Relaxed crystal structures

LiNdSe2 (I41/amd), relaxed in r2SCAN+rVV10:
{"group": "I4_1/amd", "origin": 2, "cell": {"a": 5.847, "c": 11.734}, "sites": [["Li", "4a", 0, 0.75, 0.125], ["Nd", "4b", 0, 0.25, 0.375], ["Se", "8e", 0, 0.25, 0.1245]]}

LiRhO2 (I41/amd), relaxed in r2SCAN+rVV10:
{"group": "I4_1/amd", "origin": 2, "cell": {"a": 4.081, "c": 9.035}, "sites": [["Li", "4a", 0, 0.75, 0.125], ["Rh", "4b", 0, 0.25, 0.375], ["O", "8e", 0, 0.25, 0.1488]]}

LiInI2 (I41/amd), relaxed in r2SCAN+rVV10:
{"group": "I4_1/amd", "origin": 2, "cell": {"a": 6.662, "c": 12.582}, "sites": [["Li", "4a", 0, 0.75, 0.125], ["In", "4b", 0, 0.25, 0.375], ["I", "8e", 0, 0.25, 0.1011]]}

LiGaI2 (I41/amd), relaxed in r2SCAN+rVV10:
{"group": "I4_1/amd", "origin": 2, "cell": {"a": 6.34, "c": 12.353}, "sites": [["Li", "4a", 0, 0.75, 0.125], ["Ga", "4b", 0, 0.25, 0.375], ["I", "8e", 0, 0.25, 0.1109]]}

GaI (Fm-3m), relaxed in r2SCAN+rVV10:
{"group": "Fm-3m", "cell": {"a": 6.503}, "sites": [["Ga", "4a", 0, 0, 0], ["I", "4b", 0.5, 0.5, 0.5]]}

LiLuTe2 (I41/amd), relaxed in r2SCAN+rVV10:
{"group": "I4_1/amd", "origin": 2, "cell": {"a": 6.015, "c": 12.201}, "sites": [["Li", "4a", 0, 0.75, 0.125], ["Lu", "4b", 0, 0.25, 0.375], ["Te", "8e", 0, 0.25, 0.129]]}

LiCuBr2 (I41/amd), relaxed in r2SCAN+rVV10:
{"group": "I4_1/amd", "origin": 2, "cell": {"a": 5.392, "c": 10.702}, "sites": [["Li", "4a", 0, 0.75, 0.125], ["Cu", "4b", 0, 0.25, 0.375], ["Br", "8e", 0, 0.25, 0.1294]]}

LiYTe2 (P3m1), relaxed in r2SCAN+rVV10:
{"group": "P3m1", "cell": {"a": 4.396, "c": 7.457}, "sites": [["Y", "1a", 0, 0, 0], ["Li", "1b", "1/3", "2/3", 0.5862], ["Te", "1b", "1/3", "2/3", 0.2218], ["Te", "1c", "2/3", "1/3", 0.7493]]}
